Relaxed point defects in Pd2B (Pnnm)

Each is one defect in a periodic cell, named by the atoms that it adds and removes. Nearby atoms may have rearranged, and its site needn't be the most stable one. Unless it was free, the lattice is the bulk crystal's, which may come from another functional.

Cu in place of one Pd atom (B16CuPd31), relaxed in r2SCAN:
48
Lattice="-4.7014 -5.1473 6.2908 4.7014 -5.1473 6.2908 4.7014 5.1473 6.2908" pbc="T T T"
Pd 1.165 -0.786 1.559
Pd -1.196 -1.767 3.132
B 0.001 -0.005 3.144
B -2.345 -2.569 4.702
B 2.357 -2.561 4.719
Pd 1.148 -0.804 4.723
B 0.016 -5.148 6.291
Pd 1.204 -3.366 6.291
Pd -1.245 -1.803 6.291
Pd 3.553 -1.797 6.291
B 4.694 0.008 6.291
Pd 3.502 3.375 6.291
B 4.697 5.134 6.291
Pd -1.161 -4.332 7.845
Pd 3.59 -4.307 7.847
Pd 1.163 -5.944 7.865
B -2.345 -2.569 7.88
B 2.357 -2.561 7.863
Pd 1.148 -0.804 7.859
Pd 5.847 -0.827 7.857
Pd 3.54 0.796 7.867
Pd -1.204 -6.903 9.425
B 0.001 -5.143 9.432
Pd 1.199 -3.378 9.429
Pd 5.894 -3.378 9.423
Pd -1.196 -1.767 9.45
Pd 3.497 -1.756 9.448
B 0.001 -0.005 9.437
B 4.702 0.004 9.44
Pd 5.901 1.769 9.443
Pd 1.146 -5.974 11.016
Pd -1.161 -4.351 11.005
Pd 3.533 -4.357 11.005
B 2.348 -2.576 11.012
B 7.041 -2.582 11.013
Pd 1.165 -0.786 11.023
Pd 5.865 -0.797 11.007
Pd 3.541 0.815 11.027
Cu 1.198 -8.544 12.582
B 4.676 -5.161 12.582
Pd 1.187 -3.374 12.582
Pd 5.888 -3.388 12.582
Pd 3.512 -1.775 12.582
Pd 3.533 -4.357 14.159
B 2.348 -2.576 14.151
B 7.041 -2.582 14.15
Pd 5.894 -3.378 15.741
Pd 3.59 -4.307 17.317
